Relaxed structures from a DFT study of Cl substituting for Ru at the Σ3 (111)[1-10] symmetric tilt grain boundary in CsCl-type RuAl

They can include metastable forms and reference structures, such as a clean host or a free molecule. Learned potentials proposed many of the starting structures, and made any amorphous part.

A bicrystal and its third vector (Al56ClRu55), relaxed in r2SCAN:
112
Lattice="8.4373 0 0.0059 4.2186 7.3069 0.0059 0.0175 0.01 25.0356" pbc="T T T"
Ru 2.112 0.001 1.154
Ru 4.218 3.656 1.161
Ru 8.44 3.655 1.164
Ru 10.549 7.305 1.167
Al 2.111 2.437 1.96
Al 6.329 2.436 1.952
Al 4.222 6.091 1.96
Al 8.439 6.09 1.96
Ru 4.22 1.218 2.605
Ru 8.44 1.219 2.607
Ru 6.331 4.872 2.607
Ru 10.55 4.873 2.612
Al 4.219 3.655 3.755
Al 8.441 3.655 3.759
Al 6.328 7.306 3.751
Al 10.549 7.306 3.761
Ru 2.111 2.436 4.487
Ru 6.332 2.437 4.48
Ru 4.218 6.088 4.489
Ru 8.439 6.09 4.487
Al 4.225 1.221 5.346
Al 8.437 1.219 5.353
Al 6.33 4.87 5.354
Al 10.547 4.871 5.381
Ru 2.115 0.002 6.229
Ru 4.218 3.653 6.245
Ru 8.441 3.655 6.25
Ru 10.546 7.305 6.251
Al 2.107 2.446 7.117
Al 6.329 2.435 7.102
Al 4.217 6.087 7.118
Al 8.446 6.081 7.117
Ru 4.195 1.203 7.988
Ru 8.452 1.219 7.975
Ru 6.337 4.882 7.976
Ru 10.545 4.869 8.021
Al 6.336 0.017 8.739
Al 4.238 3.651 8.74
Al 6.29 7.285 8.726
Al 8.465 3.669 8.771
Ru 6.389 2.47 9.758
Ru 2.156 2.426 9.856
Ru 4.181 6.067 9.877
Ru 8.453 6.134 9.856
Al 4.42 1.334 10.449
Al 8.417 1.259 10.46
Al 6.354 4.832 10.46
Al 10.515 4.853 10.557
Cl 2.577 0.266 11.419
Ru 4.249 3.712 11.363
Ru 8.44 3.654 11.408
Ru 10.613 7.304 11.368
Al 6.332 2.438 12.44
Al 2.112 2.631 12.628
Al 8.609 5.993 12.629
Al 4.249 6.107 12.62
Ru 2.13 0.013 13.631
Ru 6.357 0.047 13.713
Ru 4.273 3.655 13.714
Ru 8.416 3.641 13.761
Al 4.204 1.21 14.51
Al 8.519 1.195 14.505
Al 6.349 4.955 14.504
Al 10.595 4.9 14.557
Ru 6.363 2.457 15.116
Ru 2.139 2.497 15.221
Ru 4.234 6.098 15.242
Ru 8.505 6.085 15.221
Al 2.147 0.023 16.21
Al 6.366 0.022 16.309
Al 4.256 3.676 16.309
Al 8.473 3.675 16.332
Ru 4.252 1.238 17.043
Ru 8.473 1.242 17.05
Ru 6.366 4.891 17.05
Ru 10.583 4.893 17.085
Al 2.145 2.454 17.921
Al 6.362 2.456 17.906
Al 4.257 6.112 17.922
Al 8.471 6.112 17.921
Ru 2.145 0.021 18.766
Ru 6.363 0.024 18.8
Ru 4.257 3.673 18.8
Ru 8.468 3.672 18.81
Al 4.25 1.237 19.673
Al 8.476 1.236 19.675
Al 6.362 4.897 19.675
Al 10.582 4.893 19.688
Ru 2.144 2.456 20.55
Ru 6.363 2.456 20.546
Ru 8.472 6.11 20.55
Ru 4.254 6.11 20.551
Al 2.145 0.021 21.268
Al 6.363 0.022 21.286
Al 4.255 3.674 21.286
Al 8.471 3.674 21.292
Ru 4.255 1.239 22.422
Ru 8.475 1.238 22.422
Ru 6.364 4.894 22.423
Ru 10.583 4.893 22.428
Al 2.146 2.456 23.079
Al 6.365 2.457 23.077
Al 4.255 6.11 23.08
Al 8.473 6.111 23.079
Ru 2.145 0.021 23.871
Ru 6.364 0.019 23.877
Ru 4.253 3.676 23.877
Ru 8.476 3.676 23.879
Al 4.24 1.23 25.031
Al 8.454 1.23 25.032
Al 6.347 4.88 25.032
Al 10.566 4.882 25.039
